Relaxed surfaces of CdCa2Br6 (R-3)

Miller indices refer to the conventional cell with roughly a = 7.1 Å, c = 18.9 Å. A slab's termination, or an adsorbate's site, needn't be the most stable one. Unless it was free, the lattice is the bulk crystal's, which may come from another functional.

A (0001) slab (12 Br, 4 Ca and 2 Cd atoms), relaxed in r2SCAN+rVV10:
18
Lattice="7.1631 0 0 -3.5816 6.2034 0 0 0 24.4959" pbc="T T F"
Br -1.147 2.007 7.526
Br 2.417 4.207 7.526
Br -1.27 6.193 7.526
Cd 0 0 9.101
Ca 3.582 2.068 9.083
Ca 0 4.136 9.117
Br 4.851 0.012 10.673
Br 1.166 1.996 10.673
Br 4.727 4.195 10.673
Br -1.166 2.139 13.822
Br 2.312 4.124 13.822
Br -1.146 6.144 13.822
Ca 0 0 15.379
Ca 3.582 2.068 15.413
Cd 0 4.136 15.395
Br 1.147 2.129 16.97
Br -2.311 4.146 16.97
Br 1.164 6.132 16.97

A (10-17) slab (30 Br, 10 Ca and 5 Cd atoms), relaxed in r2SCAN+rVV10 with the first 19 atoms held:
45
Lattice="7.1631 0 0 -3.5816 15.7877 0 0 0 29.5123" pbc="T T F"
Ca 0 7.592 12.253
Br -2.323 11.995 12.464
Br 5.905 5.068 12.907
Ca 3.582 9.471 13.117
Br 1.149 13.86 13.276
Br 2.407 6.892 13.702
Cd 0 11.375 13.924
Br 1.175 0.07 14.146
Br -1.149 8.89 14.572
Ca 3.582 13.279 14.73
Br 4.84 1.895 14.94
Br 2.323 10.755 15.384
Ca 0 15.158 15.594
Br 1.149 3.76 15.753
Br -1.175 12.58 16.179
Cd 0 1.275 16.401
Br 4.756 5.758 16.623
Br 2.433 14.578 17.049
Ca 3.582 3.179 17.207
Br 5.109 0.214 7.749
Br 1.239 2.631 8.297
Cd 0.03 0.358 9.202
Br 4.732 4.391 9.21
Ca 3.603 1.711 9.737
Br 1.297 6.345 10.003
Br -1.47 15.047 10.163
Ca 0.015 3.851 10.634
Br 4.719 8.121 10.812
Br 5.952 1.343 11.407
Cd 3.586 5.632 11.461
Br 1.16 10.185 11.687
Br 2.44 3.162 12.039
Br 1.278 7.612 17.477
Br 2.309 0.651 17.851
Ca 0.006 5.095 18.066
Br 4.757 9.399 18.156
Br 6.006 2.488 18.632
Cd 3.581 6.934 18.866
Br 1.29 11.471 19.223
Br 2.432 4.473 19.52
Ca -0.006 8.993 19.75
Br -1.276 6.386 20.309
Ca 3.572 10.55 20.424
Br 2.388 8.102 21.15
Br -1.31 10.303 21.916

A (0001) slab (18 Br, 6 Ca and 3 Cd atoms), relaxed in r2SCAN+rVV10 with the first 9 atoms held:
27
Lattice="7.1631 0 0 -3.5816 6.2034 0 0 0 30.7993" pbc="T T F"
Br -1.175 2.131 13.813
Br 2.323 4.121 13.813
Br -1.149 6.155 13.813
Ca 0 0 15.379
Ca 3.582 2.068 15.421
Cd 0 4.136 15.4
Br 1.149 2.116 16.986
Br -2.323 4.15 16.986
Br 1.175 6.14 16.986
Br -1.147 2.007 7.526
Br 2.417 4.207 7.526
Br -1.27 6.193 7.526
Cd 0 0 9.101
Ca 3.582 2.068 9.083
Ca 0 4.136 9.117
Br 4.851 0.012 10.673
Br 1.166 1.996 10.673
Br 4.727 4.195 10.673
Br 2.415 0.072 20.126
Br 5.893 2.056 20.126
Br 2.436 4.076 20.126
Ca 0 0 21.717
Cd 3.582 2.068 21.699
Ca 0 4.136 21.683
Br 4.728 0.061 23.274
Br 1.27 2.078 23.274
Br 4.746 4.064 23.274
